Relaxed point defects in YBi2O4Cl (P4/mmm)

Each is one defect in a periodic cell, named by the atoms that it adds and removes. Nearby atoms may have rearranged, and its site needn't be the most stable one. Unless it was free, the lattice is the bulk crystal's, which may come from another functional.

Y in place of one O atom (Bi16Cl8O31Y9, charge +3), loosely relaxed in r2SCAN:
64
Lattice="-7.7205 -7.7205 0 7.7205 -7.7205 0 0 -7.7205 8.9807" pbc="T T T"
Y 3.781 -11.603 0.069
Y -3.946 -7.7 0.069
O 0.112 -5.791 1.099
O -0.049 -9.631 1.246
O -0.039 -1.961 1.242
O -3.779 -9.744 1.332
O 3.934 -9.562 1.334
O 1.897 -7.75 1.303
O 3.782 -5.786 1.288
O 1.897 -3.833 1.301
O 1.761 -11.73 1.356
O -1.911 -7.75 1.426
O -5.972 -7.57 1.354
O -1.911 -3.82 1.411
O -3.683 -5.79 1.52
O -1.346 -14.991 1.584
O -1.254 -12.14 1.595
Y 0.686 -13.506 2.203
Bi 1.891 -9.666 2.385
Bi -5.834 -9.638 2.382
Bi 1.855 -5.79 2.395
Bi -1.861 -9.628 2.464
Bi 5.862 -9.645 2.458
Bi -1.635 -5.778 2.462
Bi -2.402 -13.532 2.73
Bi 3.362 -13.512 3.614
Cl 0.093 -15.26 4.407
Cl 0.099 -11.757 4.423
Cl 7.633 -11.452 4.419
Cl 3.83 -10.964 4.421
Cl -3.884 -8.343 4.414
Cl -0.103 -7.857 4.41
Cl -4.078 -11.655 4.52
Cl 3.632 -7.658 4.522
Bi 1.886 -17.396 6.366
Bi 1.795 -13.515 6.432
Bi -2.057 -9.752 6.446
Bi 1.883 -9.628 6.366
Bi -2.056 -17.277 6.455
Bi -5.87 -13.513 6.538
Bi -2.102 -13.516 6.476
Bi 5.787 -13.509 6.584
O -0.096 -13.516 7.431
O -0.077 -9.751 7.447
O 1.862 -19.245 7.546
O -0.07 -17.275 7.45
O -5.862 -15.501 7.545
O 1.89 -15.423 7.518
O 3.848 -13.511 7.542
O 1.885 -11.604 7.512
O -2.002 -19.217 7.602
O 3.762 -17.403 7.567
O -3.964 -17.341 7.566
O 5.718 -15.526 7.584
O -2.054 -15.386 7.639
O -2.053 -11.644 7.628
O -4.02 -13.514 7.691
O -0.016 -21.235 7.886
Y -0.035 -19.093 8.762
Y 3.726 -15.462 8.819
Y 3.716 -11.561 8.813
Y -0.041 -7.938 8.758
Y -0.048 -15.444 8.871
Y -0.052 -11.582 8.867

Y in place of one O atom (Bi16Cl8O31Y9, charge +5), loosely relaxed in r2SCAN:
64
Lattice="-7.7205 -7.7205 0 7.7205 -7.7205 0 0 -7.7205 8.9807" pbc="T T T"
O -2.005 -11.574 1.349
O 0.001 -5.868 1.272
O -3.587 -5.767 1.285
O 3.589 -5.762 1.282
O -1.574 -14.677 1.378
O 1.586 -14.707 1.398
O 2 -11.584 1.353
O 0.002 -9.715 1.412
O -3.986 -9.582 1.389
O 3.988 -9.585 1.386
O -1.912 -7.8 1.365
O 1.913 -7.799 1.368
O -1.795 -3.866 1.421
O 1.79 -3.861 1.421
O -0.01 -1.518 1.637
Bi -1.916 -9.614 2.502
Bi 1.919 -9.618 2.501
Bi -1.762 -5.907 2.503
Bi 1.765 -5.904 2.505
Bi -2.552 -13.185 2.629
Bi 2.555 -13.194 2.635
Bi -5.699 -9.916 2.629
Bi 5.7 -9.925 2.63
Y -0.005 -15.031 2.736
Cl 0.002 -12.285 3.971
Cl 0 -7.828 4.422
Cl -0.002 -3.829 4.432
Cl -4.066 -11.475 4.492
Cl 4.064 -11.475 4.497
Cl -3.841 -7.731 4.458
Cl 3.844 -7.719 4.458
Cl 0.009 -15.603 5.191
Bi -1.958 -9.679 6.432
Bi 1.954 -9.675 6.432
Bi -1.958 -17.389 6.494
Bi 1.957 -17.395 6.493
Bi -1.963 -13.557 6.479
Bi 1.962 -13.558 6.48
Bi -5.805 -13.495 6.492
Bi 5.801 -13.493 6.494
O 0.002 -13.536 7.547
O -1.939 -19.295 7.605
O 1.936 -19.298 7.606
O -3.895 -17.369 7.582
O -0.001 -17.406 7.614
O 3.891 -17.375 7.582
O -5.785 -15.493 7.561
O 5.78 -15.496 7.56
O -1.975 -15.446 7.623
O 1.976 -15.449 7.624
O -3.906 -13.51 7.575
O 3.901 -13.51 7.578
O -1.93 -11.613 7.563
O 1.928 -11.608 7.562
O -0.002 -9.72 7.562
O -0.003 -21.217 7.7
Y -0.005 -7.792 8.679
Y 0 -11.667 8.849
Y -0.001 -19.219 8.907
Y 0.002 -15.503 8.915
Y -3.85 -15.426 8.922
Y 3.846 -15.428 8.919
Y -3.815 -11.557 8.873
Y 3.813 -11.554 8.87

Y in place of one O atom (Bi16Cl8O31Y9, charge +4, atomic moments summing to 0.8 μB), loosely relaxed in r2SCAN:
64
Lattice="-7.7205 -7.7205 0 7.7205 -7.7205 0 0 -7.7205 8.9807" pbc="T T T"
O -3.586 -5.795 1.242
O 0.03 -5.792 1.17
O -3.809 -9.706 1.336
O -0.009 -9.672 1.28
O 3.906 -9.6 1.337
O 1.881 -7.754 1.339
O 3.692 -5.793 1.286
O 1.883 -3.831 1.337
O -0.008 -1.916 1.274
O -1.885 -7.765 1.42
O -1.888 -3.816 1.415
O 1.789 -11.884 1.505
O -5.938 -7.431 1.488
O -1.437 -14.973 1.605
O -1.42 -12.085 1.597
Y 0.324 -13.528 2.225
Bi 1.911 -9.664 2.444
Bi -5.81 -9.637 2.439
Bi 1.776 -5.791 2.435
Bi 5.86 -9.667 2.483
Bi -1.862 -9.623 2.488
Bi -1.695 -5.787 2.469
Bi -2.585 -13.513 2.768
Bi 3.065 -13.496 3.079
Cl 0.052 -15.28 4.431
Cl 0.05 -11.762 4.429
Cl 7.663 -11.443 4.389
Cl -0.06 -7.867 4.383
Cl -4.068 -11.571 4.488
Cl 3.935 -11.253 4.51
Cl -3.782 -8.037 4.495
Cl 3.649 -7.734 4.488
Bi 1.91 -17.37 6.377
Bi -2.015 -17.304 6.431
Bi 1.858 -13.514 6.416
Bi -2.018 -9.724 6.425
Bi 1.911 -9.659 6.372
Bi -5.869 -13.512 6.546
Bi -2.014 -13.514 6.461
Bi 5.807 -13.512 6.608
O -3.924 -17.357 7.545
O 3.798 -17.39 7.546
O -0.044 -17.288 7.467
O 1.914 -15.426 7.53
O -0.039 -13.514 7.465
O 1.914 -11.601 7.529
O -0.047 -9.741 7.46
O -1.969 -19.219 7.617
O 1.88 -19.239 7.58
O -5.842 -15.509 7.573
O 5.75 -15.528 7.612
O -2.014 -15.4 7.605
O -3.987 -13.514 7.577
O 3.874 -13.513 7.558
O -2.015 -11.628 7.601
O -0.03 -21.235 7.932
Y -0.024 -19.097 8.784
Y 3.736 -15.467 8.845
Y 3.734 -11.559 8.844
Y -0.025 -7.936 8.774
Y -0.029 -15.447 8.881
Y -0.03 -11.579 8.879
Y -3.896 -15.438 8.955
Y -3.89 -11.588 8.955

Y in place of one Cl atom (Bi16Cl7O32Y9, charge +2), loosely relaxed in r2SCAN:
64
Lattice="-7.7205 -7.7205 0 7.7205 -7.7205 0 0 -7.7205 8.9807" pbc="T T T"
Y -4.083 -7.721 0.134
Y 0.125 -7.718 0.1
Y 3.885 -7.717 0.053
O -1.964 -7.717 1.21
O 1.894 -11.565 1.381
O -1.954 -11.479 1.405
O -3.889 -9.65 1.439
O 3.825 -9.7 1.359
O 0.02 -9.617 1.44
O -3.89 -5.786 1.435
O 0.02 -5.819 1.441
O 3.827 -5.735 1.359
O -1.954 -3.955 1.4
O 1.895 -3.871 1.381
O 1.967 -7.717 1.458
O -5.91 -7.719 1.648
O -0.088 -13.581 1.74
O -0.087 -1.855 1.747
O 5.787 -7.72 1.789
Bi -1.91 -9.559 2.514
Bi -1.911 -5.876 2.512
Bi 2.076 -13.267 2.619
Bi -2.178 -13.238 2.628
Bi -5.642 -9.891 2.621
Bi 5.541 -9.918 2.629
Bi 1.899 -9.632 2.563
Bi 1.9 -5.804 2.563
Y -0.071 -15.438 3.065
Cl 0.001 -7.716 4.438
Cl 3.8 -15.439 4.511
Cl 3.795 -11.663 4.5
Cl -3.92 -11.496 4.501
Cl -0.001 -11.5 4.467
Cl 0 -3.937 4.469
Cl 3.733 -7.717 4.569
O -0.544 -15.455 5.111
Bi -1.842 -17.032 6.418
Bi -1.859 -13.812 6.431
Bi 1.912 -17.331 6.52
Bi 1.91 -13.547 6.521
Bi -5.813 -13.512 6.555
Bi 5.788 -13.439 6.56
Bi -1.93 -9.713 6.56
Bi 1.91 -9.644 6.558
O -1.94 -19.291 7.642
O 1.887 -19.25 7.603
O 3.841 -17.375 7.597
O 3.835 -13.503 7.596
O -1.939 -11.596 7.634
O 1.885 -11.628 7.602
O -3.956 -17.278 7.683
O -0.024 -17.276 7.674
O -5.914 -15.435 7.696
O 1.982 -15.44 7.691
O 5.778 -15.437 7.736
O -3.948 -13.599 7.676
O -0.025 -13.6 7.676
O -0.011 -21.206 7.755
O -0.014 -9.67 7.76
Y 7.656 -15.436 8.936
Y -3.858 -11.627 8.884
Y 3.865 -11.527 8.882
Y -0.058 -19.238 8.97
Y -0.053 -11.64 8.971

Y in place of one Cl atom (Bi16Cl7O32Y9, charge +4), loosely relaxed in r2SCAN:
64
Lattice="-7.7205 -7.7205 0 7.7205 -7.7205 0 0 -7.7205 8.9807" pbc="T T T"
Y 7.693 -7.716 0.022
Y -0.029 -3.886 0
Y 0.122 -7.718 0.106
Y 3.847 -7.717 0.053
Y -4.059 -7.72 0.189
O -1.958 -7.715 1.183
O 3.804 -9.697 1.346
O 3.81 -5.738 1.344
O 1.891 -11.575 1.369
O -1.945 -11.508 1.36
O -3.893 -9.665 1.395
O 0.021 -9.63 1.418
O -3.898 -5.769 1.395
O 0.023 -5.803 1.419
O -1.947 -3.925 1.352
O 1.895 -3.862 1.367
O 1.947 -7.717 1.467
O -5.896 -7.722 1.705
O -0.077 -13.61 1.799
O 5.802 -7.722 1.842
O -0.072 -1.832 1.809
Bi -1.904 -9.58 2.471
Bi -1.904 -5.853 2.468
Bi -2.195 -13.263 2.611
Bi 2.076 -13.276 2.621
Bi -5.639 -9.883 2.62
Bi 5.523 -9.891 2.612
Bi 1.899 -9.629 2.561
Bi 1.903 -5.806 2.561
Y -0.093 -15.444 3.186
Cl -0.017 -7.715 4.458
Cl 3.638 -7.721 4.504
Cl 3.732 -15.437 4.56
Cl -0.079 -11.559 4.59
Cl 3.795 -11.647 4.556
Cl 7.648 -11.602 4.596
Cl -3.911 -11.515 4.567
O -0.778 -15.496 5.192
Bi -1.852 -17.475 6.294
Bi -1.871 -13.377 6.32
Bi 1.922 -17.332 6.528
Bi 5.803 -13.558 6.54
Bi 1.919 -13.541 6.521
Bi -1.915 -9.583 6.539
Bi -5.771 -13.549 6.556
Bi 1.957 -9.604 6.556
O -1.927 -19.362 7.567
O 1.921 -19.286 7.605
O -0.155 -17.278 7.646
O 3.838 -17.345 7.589
O -3.716 -17.2 7.596
O -3.713 -13.67 7.6
O -0.16 -13.599 7.65
O 3.83 -13.528 7.586
O 1.92 -11.59 7.605
O -1.929 -11.517 7.556
O 0.017 -21.246 7.745
O 1.933 -15.436 7.696
O 0.013 -9.629 7.749
O -5.836 -15.436 7.758
O 5.784 -15.432 7.803
Y -3.854 -11.598 8.891
Y 3.875 -11.549 8.885
Y -0.033 -19.266 8.976

Y in place of one Cl atom (Bi16Cl7O32Y9, charge +3, atomic moments summing to 0.7 μB), loosely relaxed in r2SCAN:
64
Lattice="-7.7205 -7.7205 0 7.7205 -7.7205 0 0 -7.7205 8.9807" pbc="T T T"
Y 0.143 -7.718 0.113
Y 3.882 -7.716 0.056
Y -4.098 -7.721 0.169
O -1.965 -7.716 1.182
O 1.891 -11.569 1.375
O -1.949 -11.494 1.371
O -3.891 -9.659 1.422
O 3.812 -9.702 1.353
O 0.025 -9.622 1.436
O -3.894 -5.778 1.418
O 0.025 -5.812 1.437
O 3.814 -5.733 1.352
O -1.951 -3.94 1.366
O 1.892 -3.867 1.374
O 1.97 -7.717 1.477
O -5.906 -7.721 1.683
O -0.08 -13.594 1.761
O 5.791 -7.722 1.793
O -0.08 -1.846 1.768
Bi -1.909 -9.565 2.487
Bi -1.911 -5.869 2.487
Bi -2.183 -13.251 2.612
Bi 2.075 -13.269 2.619
Bi -5.644 -9.89 2.622
Bi 5.535 -9.908 2.618
Bi 1.906 -9.632 2.57
Bi 1.906 -5.804 2.569
Y -0.075 -15.442 3.12
Cl -0.016 -7.716 4.45
Cl 3.797 -15.439 4.523
Cl -0.045 -11.565 4.545
Cl 3.792 -11.645 4.523
Cl 7.684 -11.599 4.547
Cl -3.915 -11.517 4.529
Cl 3.695 -7.718 4.544
O -0.588 -15.473 5.133
Bi -1.853 -17.238 6.391
Bi -1.872 -13.61 6.408
Bi 1.924 -17.328 6.52
Bi 1.922 -13.548 6.522
Bi 5.795 -13.477 6.537
Bi -1.924 -9.664 6.541
Bi -5.811 -13.526 6.564
Bi 1.914 -9.629 6.568
O -1.935 -19.263 7.569
O 1.903 -19.261 7.607
O 3.855 -17.372 7.598
O -3.878 -17.242 7.648
O -3.866 -13.635 7.643
O 3.85 -13.502 7.596
O -1.937 -11.614 7.561
O 1.898 -11.617 7.607
O -0.061 -17.268 7.667
O -5.902 -15.434 7.729
O 1.979 -15.438 7.704
O 5.779 -15.433 7.737
O -0.069 -13.61 7.668
O -0.022 -21.209 7.759
O -0.025 -9.664 7.764
Y -3.861 -11.619 8.885
Y 3.864 -11.533 8.88
Y -0.041 -19.243 8.973
Y 7.654 -15.435 8.967
Y -0.038 -11.632 8.976

Y in place of one Cl atom (Bi16Cl7O32Y9, charge +5, atomic moments summing to 0.9 μB), loosely relaxed in r2SCAN:
64
Lattice="-7.7205 -7.7205 0 7.7205 -7.7205 0 0 -7.7205 8.9807" pbc="T T T"
Y -0.013 -11.547 0.013
Y -0.021 -3.87 0.016
Y 0.123 -7.694 0.113
Y 3.849 -7.714 0.061
Y -4.048 -7.695 0.191
O -1.957 -7.705 1.185
O -1.954 -3.922 1.341
O 1.883 -11.571 1.39
O -1.936 -11.521 1.352
O -3.884 -9.662 1.36
O 3.78 -9.687 1.354
O 0.024 -9.62 1.413
O -3.907 -5.766 1.406
O 0.025 -5.787 1.424
O 3.815 -5.736 1.352
O 1.908 -3.867 1.356
O 1.946 -7.704 1.475
O -5.894 -7.731 1.719
O -0.06 -13.627 1.806
O 5.809 -7.731 1.808
O -0.055 -1.848 1.785
Bi -1.895 -9.577 2.457
Bi -1.903 -5.849 2.465
Bi -2.182 -13.267 2.608
Bi 2.072 -13.273 2.638
Bi -5.607 -9.893 2.609
Bi 5.502 -9.904 2.602
Bi 1.887 -9.613 2.578
Bi 1.906 -5.806 2.572
Y -0.088 -15.497 3.112
Cl -0.03 -7.716 4.477
Cl 3.652 -7.692 4.494
Cl 3.728 -15.435 4.575
Cl -0.083 -11.569 4.601
Cl 3.836 -11.601 4.595
Cl -3.889 -11.53 4.592
Cl -0.127 -19.298 4.65
O -0.824 -15.875 5.139
Bi -1.818 -17.51 6.342
Bi -1.932 -13.282 6.387
Bi 1.941 -17.324 6.526
Bi 5.803 -13.579 6.515
Bi -5.787 -13.537 6.546
Bi 1.935 -13.517 6.535
Bi -1.928 -9.559 6.513
Bi 1.937 -9.595 6.525
O -1.917 -19.359 7.552
O 1.913 -19.277 7.611
O 3.84 -17.337 7.596
O -3.659 -17.172 7.555
O -3.74 -13.631 7.616
O -0.169 -13.59 7.641
O 3.844 -13.516 7.589
O 1.935 -11.561 7.606
O -1.95 -11.5 7.556
O 0.009 -21.244 7.74
O -0.156 -17.277 7.665
O 1.928 -15.422 7.692
O 0.002 -9.629 7.717
O -5.82 -15.444 7.751
O 5.78 -15.431 7.781
Y -3.886 -11.576 8.923
Y 3.872 -11.564 8.902
Y 7.692 -15.442 8.966

Bi in place of one O atom (Bi17Cl8O31Y8, charge +1), loosely relaxed in r2SCAN:
64
Lattice="-7.7205 -7.7205 0 7.7205 -7.7205 0 0 -7.7205 8.9807" pbc="T T T"
Y -3.913 -7.731 0.005
O -5.863 -7.97 1.087
O 5.78 -7.659 1.234
O 1.851 -11.498 1.313
O 1.893 -7.693 1.338
O 3.772 -5.809 1.321
O 1.905 -3.948 1.27
O -0.061 -2.013 1.271
O -1.804 -11.754 1.405
O -3.756 -9.746 1.356
O -0.047 -9.608 1.376
O 3.831 -9.631 1.354
O -1.961 -7.727 1.444
O -3.847 -5.802 1.406
O -0.027 -5.788 1.358
O -1.998 -3.878 1.388
Bi -5.748 -9.817 2.402
Bi 5.787 -9.652 2.403
Bi -1.916 -9.666 2.519
Bi 1.886 -9.516 2.463
Bi -1.873 -5.816 2.51
Bi 1.884 -5.788 2.489
Bi -2.164 -13.547 2.552
Bi 0.673 -14.808 2.794
Bi 2.582 -12.736 2.932
Cl 0.05 -19.194 4.431
Cl 0.001 -7.744 4.417
Cl 0.003 -11.67 4.496
Cl -3.943 -11.57 4.473
Cl -3.741 -7.679 4.501
Cl 3.797 -7.714 4.487
Cl 4.3 -11.355 4.863
Cl -0.291 -15.359 5.252
Bi -2.005 -9.709 6.366
Bi 1.967 -9.708 6.374
Bi -1.978 -17.329 6.54
Bi 1.884 -17.335 6.453
Bi -5.859 -13.505 6.49
Bi -2.025 -13.502 6.517
Bi 1.898 -13.515 6.484
Bi 5.827 -13.495 6.513
O -5.842 -15.503 7.424
O -0.011 -9.764 7.425
O 1.878 -19.25 7.547
O 3.814 -17.365 7.537
O 5.78 -15.527 7.46
O -1.903 -19.272 7.634
O -3.916 -17.366 7.621
O 0.009 -17.326 7.647
O 1.916 -15.392 7.609
O -4.007 -13.504 7.637
O -0.039 -13.471 7.576
O 3.919 -13.524 7.553
O -2.01 -11.56 7.612
O 1.956 -11.611 7.577
O -2.02 -15.356 7.705
O 0 -21.256 7.827
Y -0.036 -7.951 8.707
Y 3.817 -19.268 8.913
Y -0.005 -19.185 8.915
Y -0.058 -15.405 8.949
Y 3.864 -15.449 8.902
Y -0.045 -11.608 8.911
Y 3.88 -11.613 8.923

Bi in place of one O atom (Bi17Cl8O31Y8, charge +3), loosely relaxed in r2SCAN:
64
Lattice="-7.7205 -7.7205 0 7.7205 -7.7205 0 0 -7.7205 8.9807" pbc="T T T"
Y 3.802 -11.598 0.048
Y -3.92 -7.706 0.047
O 0.087 -5.792 1.166
O -1.871 -11.737 1.322
O 1.774 -11.692 1.321
O 3.841 -9.656 1.348
O -3.881 -9.647 1.349
O -0.038 -9.647 1.264
O 1.899 -7.736 1.334
O -5.949 -7.61 1.32
O 5.851 -7.567 1.322
O 3.735 -5.792 1.327
O 1.899 -3.847 1.335
O -0.038 -1.936 1.262
O -1.906 -7.733 1.378
O -1.906 -3.852 1.378
O -3.74 -5.793 1.632
Bi 0.955 -13.512 2.277
Bi -5.861 -9.681 2.426
Bi -1.918 -9.686 2.431
Bi 1.861 -9.622 2.427
Bi 5.804 -9.617 2.431
Bi -1.61 -5.792 2.423
Bi 1.883 -5.792 2.461
Bi -2.281 -13.513 2.563
Bi 3.412 -13.513 3.714
Cl -3.959 -11.703 4.417
Cl 7.669 -11.514 4.424
Cl 3.854 -11.003 4.428
Cl -3.865 -8.297 4.428
Cl -0.051 -7.79 4.424
Cl 3.76 -7.6 4.419
Cl 0.003 -15.382 4.457
Cl 0.004 -11.64 4.457
Bi 1.906 -17.394 6.412
Bi -2.015 -17.264 6.422
Bi -2.016 -9.76 6.422
Bi 1.906 -9.629 6.414
Bi -5.854 -13.511 6.541
Bi -2.041 -13.512 6.481
Bi 1.85 -13.512 6.529
Bi 5.799 -13.512 6.536
O -1.984 -19.214 7.494
O -0.051 -17.297 7.481
O 5.736 -15.531 7.493
O -0.047 -13.512 7.495
O -0.052 -9.727 7.48
O 1.857 -19.267 7.566
O 3.806 -17.425 7.576
O -3.914 -17.32 7.576
O -5.863 -15.475 7.564
O -2.01 -15.387 7.623
O 1.929 -15.441 7.551
O 3.882 -13.511 7.581
O -2.009 -11.637 7.623
O 1.929 -11.583 7.55
O -3.983 -13.511 7.682
O -0.087 -21.232 7.839
Y -0.076 -19.119 8.785
Y -0.076 -7.905 8.784
Y -0.023 -15.456 8.891
Y 3.826 -15.476 8.907
Y -0.023 -11.568 8.891
Y 3.826 -11.547 8.907

Bi in place of one O atom (Bi17Cl8O31Y8, charge +5), loosely relaxed in r2SCAN:
64
Lattice="-7.7205 -7.7205 0 7.7205 -7.7205 0 0 -7.7205 8.9807" pbc="T T T"
O 0 -5.762 1.215
O -3.753 -9.734 1.327
O -0.001 -9.706 1.291
O 3.755 -9.73 1.329
O -3.637 -5.775 1.282
O 3.639 -5.775 1.279
O -1.881 -3.815 1.311
O 1.879 -3.818 1.307
O -5.753 -7.654 1.412
O -1.883 -7.7 1.377
O 1.879 -7.701 1.377
O 5.756 -7.651 1.409
O 0 -1.882 1.361
O -1.574 -12.011 1.604
O 1.581 -11.995 1.6
Bi -5.803 -9.716 2.466
Bi 5.809 -9.71 2.468
Bi -1.911 -9.521 2.472
Bi 1.915 -9.524 2.473
Bi -1.735 -5.72 2.465
Bi 1.738 -5.724 2.464
Bi -2.695 -13.86 2.745
Bi 2.702 -13.869 2.751
Bi 0.011 -12.763 2.76
Cl -3.911 -11.628 4.424
Cl 3.909 -11.624 4.426
Cl -3.656 -7.832 4.433
Cl 3.654 -7.819 4.438
Cl -0.002 -7.719 4.382
Cl -0.003 -3.801 4.385
Cl -0.004 -15.465 4.478
Cl -0.002 -11.276 4.775
Bi -1.954 -17.356 6.389
Bi 1.951 -17.36 6.39
Bi -1.943 -13.518 6.444
Bi 1.938 -13.521 6.443
Bi -1.96 -9.618 6.436
Bi 1.957 -9.612 6.431
Bi -5.824 -13.497 6.55
Bi 5.821 -13.497 6.551
O -0.002 -17.324 7.447
O -3.869 -17.36 7.537
O 3.865 -17.364 7.538
O -1.94 -15.444 7.539
O 1.941 -15.448 7.537
O 0 -13.504 7.504
O -1.943 -11.581 7.526
O 1.944 -11.581 7.52
O 0.002 -9.646 7.532
O -1.95 -19.237 7.622
O 1.947 -19.238 7.626
O -5.799 -15.455 7.604
O 5.799 -15.459 7.603
O -3.878 -13.523 7.562
O 3.876 -13.525 7.558
O -0.004 -21.219 7.834
Y -0.003 -19.129 8.743
Y -3.815 -15.484 8.876
Y 3.814 -15.485 8.876
Y -0.001 -15.44 8.867
Y -3.78 -11.566 8.863
Y 3.774 -11.566 8.855
Y 0 -11.545 8.854
Y -0.002 -7.848 8.875

Bi in place of one O atom (Bi17Cl8O31Y8, charge +2, atomic moments summing to 0.8 μB), loosely relaxed in r2SCAN:
64
Lattice="-7.7205 -7.7205 0 7.7205 -7.7205 0 0 -7.7205 8.9807" pbc="T T T"
Y -3.915 -7.729 0.007
O -5.88 -7.913 1.135
O 5.841 -7.556 1.244
O -0.075 -1.994 1.235
O 1.864 -11.511 1.341
O -0.05 -5.791 1.346
O 1.886 -3.93 1.294
O -1.817 -11.756 1.409
O -3.796 -9.743 1.366
O -0.043 -9.62 1.387
O 3.861 -9.607 1.355
O -1.968 -7.739 1.433
O 1.89 -7.701 1.353
O -3.845 -5.805 1.395
O 3.723 -5.796 1.354
O -1.992 -3.876 1.394
Bi -5.761 -9.823 2.393
Bi 5.798 -9.656 2.414
Bi -1.917 -9.658 2.515
Bi 1.893 -9.523 2.473
Bi -1.89 -5.822 2.509
Bi 1.814 -5.802 2.499
Bi -2.275 -13.506 2.568
Bi 0.574 -14.792 2.731
Bi 2.571 -12.788 2.932
Cl -3.943 -11.614 4.405
Cl -7.671 -11.488 4.432
Cl -0.014 -7.76 4.415
Cl 3.85 -15.39 4.456
Cl 0.015 -11.665 4.472
Cl 3.818 -7.682 4.458
Cl 4.303 -11.306 4.832
Cl -0.139 -15.392 5.276
Bi -2.009 -9.723 6.363
Bi 1.979 -9.719 6.381
Bi -1.961 -17.331 6.533
Bi 1.909 -17.344 6.469
Bi -5.848 -13.507 6.509
Bi -2.005 -13.516 6.512
Bi 1.922 -13.512 6.506
Bi 5.832 -13.486 6.52
O -5.832 -15.515 7.442
O -0.023 -9.776 7.394
O 5.775 -15.535 7.453
O -1.893 -19.262 7.635
O 1.889 -19.266 7.57
O -3.894 -17.365 7.617
O 3.833 -17.377 7.559
O 1.945 -15.399 7.623
O -3.979 -13.514 7.623
O -0.024 -13.481 7.578
O 3.936 -13.513 7.583
O -2.005 -11.582 7.597
O 1.961 -11.596 7.592
O 0.027 -17.333 7.652
O -2.001 -15.367 7.696
O -0.004 -21.258 7.83
Y -0.03 -7.966 8.667
Y 0.005 -19.181 8.924
Y 3.871 -15.447 8.907
Y -3.893 -11.561 8.922
Y -0.051 -11.614 8.903
Y 3.875 -11.597 8.915
Y -0.044 -15.414 8.956

Bi in place of one O atom (Bi17Cl8O31Y8, charge +4, atomic moments summing to 0.9 μB), loosely relaxed in r2SCAN:
64
Lattice="-7.7205 -7.7205 0 7.7205 -7.7205 0 0 -7.7205 8.9807" pbc="T T T"
Y 3.81 -11.6 0.023
Y -3.91 -7.704 0.023
O 0.06 -5.792 1.209
O -0.024 -9.66 1.268
O 3.687 -5.792 1.324
O -0.024 -1.923 1.266
O -1.85 -11.769 1.353
O 1.75 -11.784 1.364
O 3.836 -9.674 1.359
O -3.885 -9.629 1.359
O -1.896 -7.727 1.395
O 1.892 -7.741 1.363
O -5.97 -7.52 1.364
O 5.871 -7.534 1.353
O -1.895 -3.856 1.395
O 1.892 -3.842 1.363
O -3.711 -5.792 1.536
Bi 0.7 -13.512 2.168
Bi -5.858 -9.692 2.447
Bi -1.91 -9.678 2.442
Bi 1.863 -9.611 2.447
Bi 5.812 -9.624 2.441
Bi -1.634 -5.791 2.459
Bi 1.845 -5.792 2.49
Bi -2.4 -13.511 2.613
Bi 3.22 -13.511 3.49
Cl 0.058 -15.332 4.437
Cl -3.977 -11.655 4.416
Cl 0.059 -11.692 4.436
Cl 7.695 -11.495 4.396
Cl -0.026 -7.809 4.395
Cl 3.745 -7.65 4.416
Cl 3.944 -11.18 4.453
Cl -3.777 -8.123 4.452
Bi 1.926 -17.374 6.413
Bi -2.007 -17.255 6.415
Bi -2.008 -9.77 6.413
Bi 1.926 -9.649 6.412
Bi -2.016 -13.512 6.483
Bi 1.881 -13.512 6.535
Bi 5.807 -13.512 6.548
Bi -5.857 -13.511 6.551
O -1.973 -19.202 7.496
O -0.042 -17.27 7.46
O 5.747 -15.543 7.496
O -0.026 -13.511 7.508
O -0.042 -9.754 7.46
O 1.858 -19.252 7.575
O 3.823 -17.422 7.573
O -3.898 -17.322 7.573
O -5.863 -15.492 7.575
O -2.004 -15.382 7.628
O 1.948 -15.437 7.569
O 3.911 -13.512 7.6
O -2.004 -11.641 7.629
O 1.948 -11.585 7.569
O -3.981 -13.512 7.654
O -0.085 -21.232 7.873
Y -0.085 -19.084 8.752
Y -0.086 -7.94 8.752
Y 3.83 -15.483 8.916
Y -0.013 -15.448 8.9
Y -0.013 -11.576 8.899
Y 3.83 -11.541 8.915

Bi in place of one Cl atom (Bi17Cl7O32Y8, charge +2, atomic moments summing to 1.5 μB), loosely relaxed in r2SCAN:
64
Lattice="-7.7205 -7.7205 0 7.7205 -7.7205 0 0 -7.7205 8.9807" pbc="T T T"
Y 0.002 -7.725 0.015
O -0.006 -13.517 1.37
O -1.94 -11.572 1.364
O 1.926 -11.58 1.377
O -3.861 -9.656 1.366
O -0.003 -9.66 1.388
O 3.837 -9.662 1.373
O -5.803 -7.724 1.364
O -1.938 -7.723 1.388
O 1.929 -7.724 1.398
O 5.781 -7.725 1.363
O -3.863 -5.793 1.372
O -0.003 -5.788 1.389
O 3.84 -5.788 1.369
O -1.94 -3.877 1.365
O 1.929 -3.872 1.372
O -0.002 -1.933 1.37
Bi -1.97 -13.48 2.44
Bi 1.95 -13.487 2.439
Bi -5.765 -9.687 2.438
Bi 5.753 -9.688 2.434
Bi -1.92 -9.644 2.506
Bi 1.912 -9.644 2.516
Bi -1.919 -5.809 2.508
Bi 1.915 -5.807 2.514
Cl -0.007 -19.257 4.484
Bi -0.004 -15.455 4.484
Cl -3.79 -15.447 4.494
Cl 3.786 -15.44 4.475
Cl -3.863 -11.579 4.483
Cl 0 -11.63 4.485
Cl 3.86 -11.58 4.485
Cl -0.002 -7.721 4.485
Bi -1.958 -17.404 6.533
Bi 1.964 -17.411 6.53
Bi -5.806 -13.527 6.462
Bi -1.96 -13.483 6.529
Bi 1.959 -13.484 6.529
Bi 5.801 -13.529 6.454
Bi -1.92 -9.644 6.456
Bi 1.913 -9.642 6.459
O -0.003 -21.228 7.58
O -1.934 -19.312 7.592
O 1.934 -19.317 7.607
O -3.865 -17.376 7.598
O -0.002 -17.374 7.598
O 3.877 -17.382 7.598
O -5.789 -15.443 7.58
O -1.924 -15.443 7.604
O 1.933 -15.447 7.606
O 5.786 -15.443 7.572
O -3.865 -13.512 7.601
O -0.002 -13.517 7.599
O 3.873 -13.509 7.594
O -1.933 -11.578 7.595
O 1.934 -11.572 7.6
O -0.002 -9.66 7.58
Y -0.004 -19.306 8.975
Y -3.863 -15.444 8.974
Y 3.857 -15.446 8.975
Y -3.863 -11.579 8.976
Y -0.003 -11.585 8.974
Y 3.857 -11.591 8.973
Y -0.009 -7.725 8.954
